Relaxed structures from a DFT study of the intrinsic stacking fault on (111) in a random zinc-blende In0.5Ga0.5P alloy

They can include metastable forms and reference structures, such as a clean host or a free molecule. Learned potentials proposed many of the starting structures, and made any amorphous part.

The alloy (36 Ga, 36 In and 72 P atoms), relaxed in r2SCAN:
144
Lattice="12.0444 -6.9538 0 0 13.9077 0 -2.0074 1.159 19.6936" pbc="T T T"
In 8.009 9.238 0.335
In 5.986 -1.16 0.406
In 10.089 -1.193 0.426
Ga 2.093 -1.101 0.414
Ga 0.068 2.345 0.373
Ga 3.972 2.346 0.421
Ga 2.057 5.793 0.449
In 10.037 5.758 0.418
Ga 4.029 9.224 0.424
In 7.992 2.326 0.452
Ga 5.89 5.78 0.497
In 0.041 9.281 0.466
P 0.005 2.373 2.749
P 2.195 -1.104 2.789
P 4.125 2.268 2.82
P 4.051 9.13 2.809
P 5.836 5.696 2.878
P 1.964 5.951 2.859
P 8.041 9.248 2.857
P 6.1 -1.042 2.968
P 10.037 -0.97 2.971
P 7.996 2.33 3.023
P 10.014 5.617 2.961
P -0.148 9.278 3
In 0.044 -0.013 3.626
Ga 4.097 0.035 3.642
In 6.015 -3.468 3.748
In 10.03 -3.39 3.716
In 2.075 3.527 3.658
Ga 5.998 3.46 3.691
Ga 3.964 6.929 3.72
In 7.934 6.871 3.723
Ga -0.003 7.041 3.729
In 2.031 10.41 3.657
Ga 8.057 0.071 3.785
Ga 9.951 3.419 3.806
P 4.049 -0.028 6.005
P 5.979 3.574 6.081
P 0.032 7.133 6.12
P 9.949 -3.403 6.237
P -0.012 0.011 6.154
P 8.153 -0.042 6.17
P 9.864 3.435 6.181
P 2.126 3.576 6.194
P 3.98 6.974 6.153
P 2.051 10.331 6.18
P 7.847 6.868 6.26
P 6.141 10.325 6.277
Ga 4.069 4.696 6.945
In 4.074 -2.345 7.049
Ga 8.013 -2.291 6.99
In 2.062 1.172 7.014
In 6.056 1.177 6.964
Ga 10.072 1.185 6.952
Ga 7.92 4.611 6.964
In 0.013 4.742 6.967
Ga 2.032 8.129 6.978
Ga 5.942 8.063 7.028
In 9.935 8.096 6.994
In -0.032 11.523 6.984
P 10.19 1.269 9.34
P 4.12 4.53 9.333
P 7.887 4.662 9.345
P 7.889 -2.22 9.357
P 5.852 8.046 9.416
P 2.04 8.25 9.388
P 5.937 1.066 9.516
P 0.02 4.67 9.474
P 9.986 8.106 9.504
P 0.14 11.557 9.513
P 4.046 -2.335 9.594
P 2.129 1.054 9.556
Ga 4.042 2.287 10.237
In 2.119 5.842 10.204
Ga 5.958 5.781 10.179
Ga 5.985 -1.17 10.304
In 9.983 -1.1 10.265
In 0.03 2.297 10.299
In 8.041 2.292 10.258
In 10.022 5.707 10.257
Ga 0.079 9.313 10.253
Ga 3.998 9.287 10.28
In 7.907 9.313 10.292
Ga 2.081 12.692 10.307
P 4.002 2.317 12.603
P 5.92 5.852 12.563
P 6.128 -1.213 12.688
P 2.125 5.882 12.722
P 4.046 9.297 12.693
P 0.035 9.362 12.672
P 2.025 12.626 12.659
P 7.987 -4.506 12.849
P 9.933 -1.189 12.805
P 8.167 2.206 12.802
P -0.171 2.39 12.812
P 9.988 5.633 12.778
Ga 4.045 7.021 13.442
In 4.044 -0.036 13.542
In 6.064 3.48 13.51
In 0.001 6.968 13.528
In 7.981 6.959 13.543
Ga 2.051 10.4 13.467
In -0.006 13.867 13.549
Ga 5.997 -3.432 13.563
Ga 9.961 -3.412 13.614
Ga 8.012 -0.053 13.576
Ga 10.081 3.412 13.55
In 1.976 3.502 13.58
P 4.043 6.918 15.8
P 10.009 3.492 15.927
P 2.136 10.48 15.857
P 6.007 -3.348 15.967
P 10.003 -3.348 15.998
P 7.893 -0.068 15.958
P 0.018 6.816 16.05
P 3.997 0.044 16.105
P 0.138 0.069 16.065
P 1.893 3.417 16.115
P 6.099 3.38 16.054
P 8.045 6.82 16.069
Ga 4.014 -2.266 16.776
Ga 8.009 -2.295 16.771
Ga 6.011 1.118 16.795
In 9.994 1.104 16.8
In 4.009 4.612 16.85
Ga 8.044 4.553 16.77
In 2.054 8.112 16.811
In 5.999 8.127 16.808
In 0.062 11.586 16.849
In 10.069 -5.754 16.864
Ga 2.032 1.187 16.884
Ga -0.033 4.607 16.899
P 8.049 4.584 19.139
P 8.141 -2.415 19.165
P 6.04 1.134 19.165
P 3.889 11.524 19.174
P 1.937 1.275 19.265
P 0.015 4.67 19.326
P 5.848 7.974 19.343
P -1.853 8.057 19.326
P -1.891 1.214 19.411
P 3.871 4.71 19.388
P 1.988 8.115 19.374
P 0.138 11.667 19.403

The alloy (36 Ga, 36 In and 72 P atoms), relaxed in r2SCAN:
144
Lattice="12.0444 -6.9538 0 0 13.9077 0 0 -2.318 19.6909" pbc="T T T"
In 7.978 -4.591 0.428
Ga 2.111 -1.154 0.411
Ga 5.998 -1.135 0.377
In 0.05 2.339 0.428
Ga 4.047 2.326 0.439
Ga 7.922 2.279 0.41
In 10.017 5.711 0.365
In 2.064 5.784 0.431
Ga 4.105 9.328 0.412
In 9.951 -1.165 0.46
In 12.039 2.311 0.456
Ga 6.017 5.754 0.474
P 6.152 -1.211 2.787
P 2.041 -1.125 2.78
P 7.855 2.205 2.818
P 3.957 2.473 2.849
P 6.045 5.649 2.843
P 4.215 9.324 2.787
P 10.048 5.738 2.884
P 8.112 -4.508 2.984
P 9.993 -1.151 3.025
P 12.022 2.156 2.989
P 0.002 2.522 2.974
P 1.869 5.789 2.976
Ga 6.109 -3.434 3.644
In 4.107 0.048 3.651
Ga 8.007 -0.014 3.682
In 0.002 0.083 3.69
Ga 5.974 3.434 3.698
In 9.925 3.371 3.748
Ga 2.005 3.567 3.742
In 4.028 6.934 3.669
In 8.027 6.96 3.742
In 2.07 10.405 3.653
Ga 10.068 -3.401 3.801
Ga 11.964 -0.064 3.78
P 6.054 -3.5 6.006
P 7.985 0.101 6.074
P 5.99 3.489 6.141
P 2.041 3.654 6.126
P 11.959 -6.878 6.219
P 10.164 -3.52 6.18
P 11.873 -0.049 6.165
P 4.141 0.1 6.189
P 4.052 6.855 6.189
P 1.999 10.434 6.175
P 9.849 3.384 6.276
P 8.15 6.849 6.275
Ga 6.078 1.221 6.949
Ga 10.025 -5.773 6.991
In 4.07 -2.3 7.019
In 8.064 -2.297 6.956
Ga 9.93 1.126 6.963
In 2.022 1.26 6.963
Ga 4.043 4.648 6.975
Ga 7.943 4.587 7.027
In 11.94 4.624 6.986
Ga 0.038 4.663 6.957
In 1.967 8.038 6.996
In 6.081 8.087 7.043
P 6.125 1.057 9.334
P 9.896 1.185 9.345
P 0.155 4.75 9.344
P 9.9 -5.698 9.358
P 7.853 4.57 9.415
P 4.044 4.773 9.389
P 7.945 -2.407 9.507
P 2.025 1.195 9.473
P 11.99 4.634 9.498
P 2.143 8.082 9.523
P 4.134 -2.419 9.559
P 6.05 8.096 9.588
Ga 6.052 -1.189 10.227
Ga 7.965 2.304 10.178
In 4.123 2.366 10.212
Ga 7.99 -4.646 10.29
In 11.99 -4.574 10.272
In 2.033 -1.178 10.301
In 10.049 -1.183 10.255
In 12.026 2.238 10.262
Ga 2.086 5.838 10.264
Ga 6.001 5.809 10.278
In 9.91 5.833 10.293
Ga 4.089 9.217 10.304
P 6.02 -1.164 12.588
P 7.928 2.37 12.563
P 8.132 -4.692 12.671
P 4.131 2.4 12.732
P 6.049 5.814 12.691
P 2.043 5.891 12.686
P 4.038 9.149 12.656
P 11.938 -4.659 12.816
P 10.179 -1.268 12.796
P 1.835 -1.085 12.815
P 12.002 2.166 12.785
P 9.988 5.913 12.851
Ga 6.054 3.537 13.449
In 6.056 -3.51 13.534
In 8.075 -0.002 13.505
In 2.011 3.499 13.544
Ga 4.064 6.928 13.476
Ga 7.996 6.998 13.546
Ga 11.957 -6.889 13.608
Ga 10.004 -3.523 13.568
In 3.996 0.01 13.569
In 9.983 3.47 13.559
Ga 0.039 6.901 13.559
In 2.016 10.395 13.555
P 6.061 3.437 15.809
P 9.862 -3.53 15.947
P 11.998 0.029 15.939
P 4.156 7.021 15.868
P 7.999 7.094 15.943
P 11.995 -6.823 15.989
P 8.1 -0.107 16.047
P 6.005 -3.42 16.096
P 3.926 -0.084 16.102
P 10.04 3.325 16.088
P 2.032 3.356 16.068
P 2.166 10.504 16.074
Ga 9.987 -5.755 16.737
In 11.969 -2.375 16.761
Ga 7.988 -2.346 16.84
Ga 1.995 1.109 16.824
Ga 10.017 1.055 16.821
In 4.087 4.654 16.82
In 8.011 4.677 16.802
In 2.066 8.108 16.843
Ga 6.035 8.198 16.786
In 0.033 11.621 16.829
Ga 4.06 -2.3 16.933
In 6.026 1.126 16.856
P 10.032 -5.813 19.12
P 5.934 -5.682 19.195
P 7.888 -2.269 19.239
P 9.895 1.005 19.213
P 2.157 1.096 19.204
P 12.031 -2.357 19.275
P 4.046 -2.277 19.345
P 7.901 4.587 19.339
P 5.995 1.175 19.402
P 4.162 4.727 19.381
P 2.131 8.149 19.396
P 0.127 11.499 19.358

The alloy (36 Ga, 36 In and 72 P atoms), relaxed in r2SCAN:
144
Lattice="12.0444 -6.9538 0 0 13.9077 0 2.0074 1.159 19.6919" pbc="T T T"
Ga 6.098 -1.117 0.343
In 12.008 -4.671 0.356
In 9.966 -1.174 0.442
Ga 4.089 2.319 0.381
Ga 8.019 2.336 0.41
Ga 9.905 5.746 0.437
In 2.088 5.768 0.433
Ga 8.018 9.239 0.374
In 2.034 12.729 0.433
In 11.964 2.337 0.502
Ga 6.075 5.813 0.515
In 4.093 9.275 0.457
P 6.205 -1.116 2.735
P 4.02 2.345 2.756
P 8.162 2.259 2.812
P 9.846 5.676 2.838
P 8.049 9.136 2.771
P 12.043 -4.659 2.873
P 5.973 5.951 2.902
P 10.103 -1.052 2.993
P 2.023 5.983 2.981
P 3.883 9.273 2.994
P 1.993 12.583 2.973
P 12.002 2.337 3.056
In 4.077 -0.03 3.642
Ga 8.098 0.026 3.631
In 6.096 3.508 3.646
Ga 10.009 3.463 3.711
In 2.004 3.556 3.714
Ga 7.985 6.933 3.703
In 11.936 6.861 3.709
In 6.05 10.416 3.657
In 10.009 -3.479 3.752
Ga 12.075 0.065 3.786
Ga 4.012 7.047 3.755
Ga 1.934 10.376 3.795
P 8.049 -0.03 5.998
P 9.989 3.578 6.092
P 8 6.979 6.143
P 4.046 7.136 6.137
P 4.013 0.005 6.165
P 12.17 -0.044 6.171
P 1.923 3.548 6.236
P 6.141 3.572 6.187
P 11.859 6.865 6.25
P 6.069 10.334 6.18
P 1.841 10.387 6.176
P 10.151 -3.585 6.28
In 10.064 1.172 6.948
Ga 8.075 4.701 6.942
Ga 12.029 -2.294 6.986
In 1.905 1.137 6.983
In 6.077 1.177 7.029
Ga 11.939 4.611 6.959
In 4.03 4.74 6.971
Ga 2.04 8.141 6.962
Ga 6.05 8.13 6.978
Ga 9.957 8.061 7.027
In 3.985 11.517 6.992
In 8.088 -2.341 7.052
P 8.124 4.532 9.329
P 11.903 4.663 9.34
P 11.903 -2.221 9.353
P 9.864 8.045 9.412
P 2.158 8.226 9.35
P 6.05 8.251 9.391
P 9.944 1.065 9.501
P 1.956 1.153 9.496
P 4.032 4.673 9.48
P 4.154 11.557 9.52
P 8.055 -2.334 9.597
P 6.138 1.059 9.569
Ga 8.058 2.29 10.234
In 12.045 2.292 10.247
In 6.13 5.846 10.218
Ga 9.968 5.777 10.164
In 11.921 -4.597 10.283
Ga 6.094 -1.212 10.315
Ga 9.998 -1.169 10.294
In 4.037 2.302 10.312
In 1.948 5.854 10.275
Ga 4.093 9.316 10.268
Ga 8.01 9.285 10.275
In 1.993 12.665 10.256
P 9.933 5.842 12.542
P 8.032 2.317 12.599
P 6.043 -1.273 12.668
P 10.146 -1.215 12.675
P 6.143 5.888 12.739
P 8.062 9.292 12.686
P 4.052 9.375 12.693
P 12.003 -4.51 12.839
P 12.175 2.205 12.789
P 3.847 2.408 12.828
P 1.9 5.77 12.818
P 1.972 12.599 12.777
Ga 8.077 7.016 13.444
Ga 10.009 -3.436 13.537
In 8.071 -0.035 13.539
In 10.087 3.484 13.518
In 11.987 6.95 13.515
In 4.013 6.978 13.541
Ga 2.03 10.375 13.543
Ga 6.083 10.411 13.479
In 4.017 -0.02 13.566
Ga 12.016 -0.048 13.579
Ga 1.918 3.545 13.628
In 6.014 3.501 13.583
P 8.097 6.911 15.804
P 10.015 -3.354 15.931
P 1.929 10.458 15.916
P 6.187 10.503 15.872
P 11.881 -0.059 15.964
P 1.946 3.603 16.017
P 12.027 6.805 16.033
P 8.034 0.049 16.101
P 4.158 0.094 16.089
P 5.95 3.41 16.118
P 10.12 3.389 16.065
P 4.027 6.827 16.064
Ga 11.971 -2.287 16.767
Ga 8.086 -2.242 16.81
Ga 10.016 1.146 16.836
In 1.989 1.168 16.838
Ga 3.998 4.583 16.838
Ga 12.028 4.579 16.836
In 1.939 8.07 16.78
In 6.103 8.113 16.76
In 10.034 8.151 16.831
In 4.053 11.573 16.752
Ga 6.086 1.177 16.905
In 8.053 4.621 16.899
P 11.913 -2.379 19.167
P 8.153 -2.236 19.233
P 9.966 1.269 19.226
P 4.127 4.528 19.219
P 11.908 4.676 19.244
P 6.147 1.209 19.295
P 2.005 8.087 19.3
P 6.21 8.053 19.301
P 4.019 11.524 19.269
P 13.893 7.971 19.367
P 9.999 8.112 19.383
P 8.064 4.691 19.459

The alloy (36 Ga, 36 In and 72 P atoms), relaxed in r2SCAN:
144
Lattice="12.0444 -6.9538 0 0 13.9077 0 0 -2.318 19.6895" pbc="T T T"
In 10.009 -5.752 0.388
Ga 4.084 -2.308 0.373
In 7.958 -2.325 0.407
Ga 2.121 1.209 0.426
Ga 6.019 1.181 0.405
In 9.953 1.183 0.424
In 0.032 4.588 0.431
Ga 4.067 4.555 0.424
Ga 7.947 4.624 0.408
Ga 5.997 8.1 0.412
In 0.003 11.627 0.39
In 2.058 8.065 0.45
P 4.156 -2.353 2.762
P 6.2 1.214 2.807
P 2.061 1.312 2.82
P 4.027 4.485 2.82
P 7.897 4.594 2.797
P 5.992 8.253 2.785
P 9.991 -5.587 2.913
P 11.991 4.656 2.916
P 8.066 -2.293 2.987
P 10.024 0.993 2.959
P 0.002 4.616 2.997
P 1.847 7.984 2.975
Ga 6.078 -3.449 3.636
In 4.114 0.042 3.648
In 12.035 -6.841 3.688
Ga 8.034 -0.014 3.717
Ga 6.008 3.436 3.682
In 9.939 3.408 3.746
Ga 2.026 3.53 3.701
In 4.023 6.889 3.662
In 7.996 6.975 3.702
In 2.05 10.414 3.67
Ga 10.058 -3.404 3.785
Ga 11.965 -0.089 3.772
P 6.054 -3.528 6.008
P 7.993 0.097 6.108
P 5.996 3.482 6.139
P 2.043 3.658 6.102
P 11.957 -6.86 6.224
P 10.16 -3.515 6.175
P 11.868 -0.048 6.165
P 4.144 0.09 6.194
P 4.059 6.824 6.189
P 8.151 6.842 6.246
P 2.001 10.436 6.197
P 9.859 3.396 6.28
Ga 0.039 4.661 6.949
Ga 10.015 -5.767 6.983
In 4.081 -2.31 7.03
In 8.056 -2.307 6.966
Ga 9.937 1.135 6.973
Ga 6.078 1.215 6.957
In 2.028 1.266 6.96
Ga 4.046 4.627 6.983
Ga 7.945 4.586 7.023
In 11.947 4.64 6.993
In 1.976 8.027 6.986
In 6.082 8.064 7.045
P 6.125 1.053 9.345
P 9.902 1.19 9.35
P 0.156 4.746 9.336
P 9.891 -5.699 9.35
P 7.856 4.57 9.41
P 4.043 4.762 9.395
P 7.942 -2.412 9.515
P 2.028 1.196 9.47
P 11.993 4.637 9.504
P 2.145 8.073 9.518
P 4.139 -2.423 9.569
P 6.049 8.087 9.589
Ga 6.054 -1.191 10.245
In 10.05 -1.183 10.246
Ga 7.968 2.306 10.177
In 4.124 2.36 10.227
Ga 7.986 -4.65 10.295
In 11.986 -4.577 10.259
In 2.037 -1.175 10.301
In 12.035 2.239 10.262
Ga 2.084 5.832 10.265
Ga 6.001 5.802 10.278
In 9.911 5.836 10.289
Ga 4.088 9.21 10.307
P 6.02 -1.164 12.61
P 7.935 2.377 12.561
P 8.127 -4.691 12.675
P 4.133 2.401 12.747
P 6.051 5.813 12.688
P 2.037 5.89 12.689
P 4.034 9.144 12.661
P 11.935 -4.65 12.801
P 10.178 -1.261 12.786
P 1.837 -1.075 12.814
P 12.006 2.173 12.785
P 9.992 5.928 12.845
In 6.049 -3.519 13.549
In 8.082 0.007 13.508
In 2.006 3.496 13.545
Ga 6.062 3.539 13.451
In 9.99 3.488 13.549
Ga 4.062 6.917 13.473
Ga 7.996 6.997 13.546
Ga 11.961 -6.873 13.603
Ga 10.002 -3.516 13.556
In 3.994 0.011 13.589
Ga 0.032 6.908 13.56
In 2.016 10.405 13.558
P 6.076 3.435 15.809
P 9.861 -3.522 15.932
P 11.982 0.039 15.943
P 4.155 6.989 15.863
P 8.003 7.081 15.943
P 11.997 -6.801 15.983
P 5.998 -3.451 16.116
P 3.918 -0.088 16.124
P 8.116 -0.096 16.051
P 2.017 3.347 16.071
P 10.054 3.361 16.079
P 2.161 10.509 16.079
Ga 9.983 -5.743 16.721
In 11.964 -2.366 16.757
Ga 7.982 -2.347 16.813
In 6.03 1.119 16.837
Ga 10.017 1.111 16.826
In 4.08 4.618 16.81
In 8.02 4.675 16.823
In 2.068 8.101 16.802
Ga 6.034 8.151 16.793
In 0.041 11.656 16.829
Ga 4.061 -2.311 16.941
Ga 1.988 1.112 16.856
P 10.004 -5.75 19.088
P 7.886 -2.27 19.186
P 2.141 1.108 19.245
P 9.917 1.251 19.21
P 5.915 8.009 19.188
P 4.059 -2.316 19.341
P 12.017 -2.306 19.265
P 2.138 8.151 19.334
P 0.149 -2.183 19.353
P 6.02 1.135 19.373
P 4.14 4.507 19.364
P 7.909 4.579 19.363

The alloy (36 Ga, 36 In and 72 P atoms), relaxed in r2SCAN:
144
Lattice="12.0444 -6.9538 0 0 13.9077 0 2.0074 1.159 19.6953" pbc="T T T"
In 7.939 -2.313 0.323
In 12.072 -2.333 0.358
Ga 2.101 1.175 0.392
Ga 6.011 1.16 0.38
Ga 4.069 4.62 0.431
In 12.056 4.639 0.414
Ga 8.017 4.652 0.429
Ga 5.997 8.042 0.435
In 9.985 8.109 0.399
Ga 4.015 11.57 0.385
In 9.966 1.218 0.474
In 2.084 8.092 0.487
P 6.158 1.114 2.765
P 1.984 1.19 2.765
P 8.213 4.701 2.828
P 4.043 4.778 2.824
P 6.035 7.976 2.83
P 3.867 11.468 2.782
P 8.006 -2.19 2.866
P 11.997 -2.141 2.892
P 9.888 8.088 2.932
P 10.062 1.192 3.034
P 12.039 4.462 2.952
P 2.018 8.097 3.032
In 4.042 -0.037 3.612
In 6.113 3.516 3.633
Ga 8.073 0.028 3.662
Ga 10.046 3.473 3.741
In 1.991 3.561 3.683
Ga 7.997 6.914 3.729
In 11.993 6.894 3.703
Ga 4.038 7.003 3.703
Ga 1.961 10.364 3.733
In 5.996 10.383 3.654
In 10.014 -3.438 3.773
Ga 12.065 0.056 3.773
P 8.056 -0.042 6.029
P 3.997 -0.006 6.147
P 10.008 3.582 6.124
P 4.055 7.127 6.103
P 1.852 10.394 6.136
P 12.169 -0.044 6.17
P 1.917 3.557 6.218
P 6.151 3.566 6.184
P 7.995 6.956 6.17
P 6.048 10.303 6.183
P 10.159 -3.577 6.298
P 11.886 6.878 6.251
Ga 2.05 8.144 6.93
Ga 12.033 -2.288 7.001
In 1.919 1.155 6.998
In 6.066 1.166 7.017
In 10.069 1.172 6.969
Ga 11.963 4.622 6.958
In 4.033 4.734 6.952
Ga 8.081 4.686 6.97
Ga 6.045 8.107 6.992
Ga 9.966 8.058 7.019
In 3.982 11.513 6.996
In 8.07 -2.362 7.051
P 11.916 4.67 9.338
P 2.163 8.231 9.323
P 11.909 -2.216 9.365
P 8.129 4.525 9.354
P 9.872 8.043 9.408
P 6.05 8.241 9.4
P 9.95 1.065 9.519
P 1.963 1.165 9.507
P 4.034 4.676 9.464
P 4.154 11.557 9.523
P 8.055 -2.342 9.595
P 6.138 1.055 9.56
Ga 8.056 2.28 10.248
In 12.057 2.296 10.242
In 6.128 5.837 10.228
Ga 9.978 5.779 10.172
In 11.922 -4.593 10.293
Ga 6.097 -1.215 10.31
Ga 9.995 -1.172 10.299
In 4.048 2.31 10.311
In 1.957 5.865 10.265
Ga 4.089 9.312 10.261
Ga 8.014 9.277 10.275
In 1.997 12.674 10.26
P 8.022 2.302 12.616
P 9.939 5.849 12.554
P 6.042 -1.284 12.661
P 10.136 -1.215 12.681
P 6.133 5.873 12.749
P 8.06 9.283 12.685
P 4.041 9.364 12.683
P 12.177 2.213 12.784
P 3.85 2.407 12.824
P 1.899 5.779 12.807
P 1.967 12.604 12.779
P 12 -4.503 12.85
Ga 8.065 7.007 13.446
Ga 10.001 -3.433 13.548
In 10.081 3.483 13.507
In 11.993 6.961 13.539
Ga 2.033 10.382 13.543
Ga 6.071 10.395 13.457
In 4.021 -0.025 13.552
In 8.059 -0.05 13.566
Ga 12.013 -0.041 13.567
In 6.009 3.489 13.61
Ga 1.927 3.556 13.613
In 4.01 6.972 13.554
P 8.077 6.904 15.805
P 6.162 10.474 15.843
P 10.007 -3.344 15.947
P 11.882 -0.047 15.947
P 1.939 10.475 15.918
P 1.97 3.625 15.995
P 8.016 0.019 16.136
P 4.167 0.085 16.07
P 10.117 3.393 16.052
P 4.019 6.824 16.082
P 12.055 6.837 16.064
P 5.944 3.392 16.15
Ga 11.995 -2.279 16.73
Ga 8.029 -2.292 16.819
Ga 10.005 1.143 16.811
In 2.039 1.213 16.829
Ga 12.026 4.59 16.811
In 1.932 8.088 16.769
In 6.084 8.108 16.783
In 10.02 8.151 16.797
In 4.067 11.578 16.763
Ga 6.071 1.155 16.941
Ga 4.008 4.588 16.876
In 8.048 4.609 16.894
P 12.008 -2.306 19.098
P 9.919 1.236 19.178
P 11.941 4.73 19.193
P 7.889 11.457 19.231
P 6.058 1.135 19.336
P 4.162 4.582 19.27
P 6.136 8.008 19.328
P 9.905 8.047 19.328
P 1.992 8.175 19.28
P 4.12 11.612 19.285
P 2.134 1.261 19.355
P 8.048 4.632 19.447

The alloy (36 Ga, 36 In and 72 P atoms), relaxed in r2SCAN:
144
Lattice="12.0444 -6.9538 0 0 13.9077 0 -2.0074 1.159 19.6897" pbc="T T T"
In 7.932 -2.3 0.323
Ga 4.055 -2.288 0.369
Ga 2.142 1.168 0.4
Ga 6.001 1.17 0.441
In 0.04 4.617 0.401
Ga 4.094 4.603 0.433
Ga 7.981 4.6 0.427
In 2.093 8.055 0.448
Ga 5.957 8.063 0.422
In 10.003 8.122 0.391
In -0.014 11.596 0.412
In 9.955 1.214 0.465
P 4.005 -2.193 2.755
P 2.153 1.127 2.78
P 8.042 4.471 2.824
P 4.18 4.696 2.83
P 5.866 8.083 2.806
P 9.988 -5.754 2.916
P 7.99 -2.134 2.863
P 6.067 1.176 2.872
P -0.162 11.46 2.946
P 10.036 1.155 3.018
P 0.031 4.772 2.95
P 2.026 7.953 2.978
Ga 4.091 0.023 3.594
Ga 6.052 3.458 3.642
In 5.999 -3.449 3.71
In 9.996 -3.371 3.748
In 0.038 -0.02 3.66
Ga 8.039 0.063 3.738
In 2.113 3.509 3.693
Ga 4.015 6.906 3.745
In 7.93 6.875 3.687
In 2.022 10.393 3.674
Ga 9.95 3.407 3.761
Ga -0.002 7.007 3.76
P 4.059 -0.048 5.975
P 8.144 -0.044 6.143
P 6.002 3.569 6.055
P 0.023 7.141 6.146
P -0.007 0.008 6.188
P 9.856 3.439 6.154
P 2.143 3.567 6.228
P 7.851 6.863 6.238
P 4 6.954 6.178
P 2.052 10.32 6.201
P 9.935 -3.386 6.269
P 6.144 10.321 6.251
In 6.053 1.175 6.946
Ga 10.055 1.191 6.947
In 4.08 -2.353 7.045
Ga 7.995 -2.281 6.996
In 2.083 1.155 7.02
Ga 7.926 4.613 6.957
In 0.017 4.742 6.977
Ga 4.093 4.68 6.958
Ga 2.04 8.116 6.991
Ga 5.955 8.062 7.026
In 9.93 8.102 6.992
In -0.038 11.512 6.989
P 10.181 1.275 9.335
P 4.129 4.525 9.345
P 7.893 4.668 9.337
P 7.88 -2.213 9.36
P 5.859 8.051 9.412
P 2.039 8.243 9.4
P 5.933 1.066 9.502
P 0.02 4.674 9.486
P 9.982 8.111 9.504
P 0.134 11.552 9.519
P 2.132 1.051 9.561
P 4.045 11.57 9.59
Ga 4.046 2.282 10.243
In 8.035 2.297 10.246
In 2.124 5.836 10.221
Ga 5.967 5.786 10.174
Ga 5.978 -1.167 10.302
In 9.977 -1.094 10.264
In 0.03 2.297 10.301
In 10.022 5.715 10.261
Ga 0.073 9.309 10.26
Ga 4 9.283 10.276
In 7.908 9.32 10.297
Ga 2.08 12.688 10.305
P 4.012 2.306 12.609
P 5.932 5.854 12.554
P 6.123 -1.215 12.683
P 2.129 5.879 12.743
P 4.047 9.289 12.688
P 0.028 9.362 12.684
P 2.028 12.622 12.657
P 9.924 -1.177 12.807
P 8.167 2.213 12.787
P -0.167 2.399 12.817
P 9.995 5.649 12.783
P 7.988 -4.5 12.854
Ga 4.06 7.012 13.445
In 6.07 3.485 13.5
In -0.005 6.967 13.543
Ga 2.053 10.396 13.461
Ga 5.989 -3.435 13.555
Ga 9.96 -3.399 13.615
In 4.044 -0.046 13.553
Ga 7.995 -0.039 13.57
Ga 10.068 3.429 13.551
In 1.989 3.492 13.588
In 7.982 6.967 13.55
In 0.007 13.877 13.555
P 4.073 6.904 15.802
P 2.138 10.476 15.847
P 9.973 3.522 15.929
P 5.992 -3.35 15.957
P 9.996 -3.326 16
P 7.854 -0.043 15.95
P 6.102 3.393 16.04
P 4 0.022 16.12
P 0.154 0.08 16.074
P 1.916 3.398 16.125
P -0.005 6.82 16.071
P 8.039 6.844 16.078
Ga 7.978 -2.272 16.737
In 10.077 -5.738 16.835
Ga 4.014 -2.288 16.804
In 9.954 1.128 16.766
Ga 5.976 1.152 16.813
Ga 8.009 4.59 16.804
In 2.067 8.097 16.755
In 6.002 8.148 16.838
In 0.054 11.581 16.802
Ga 2.063 1.168 16.915
Ga -0.01 4.59 16.881
In 4.024 4.598 16.864
P 7.999 -2.289 19.106
P 5.883 1.247 19.187
P 7.913 4.724 19.179
P 3.877 11.468 19.206
P 2.066 1.155 19.301
P 10.01 1.206 19.276
P 0.155 4.579 19.281
P 2.128 7.982 19.293
P 0.119 11.621 19.336
P -1.857 1.267 19.36
P 4.022 4.606 19.409
P 5.884 8.038 19.382
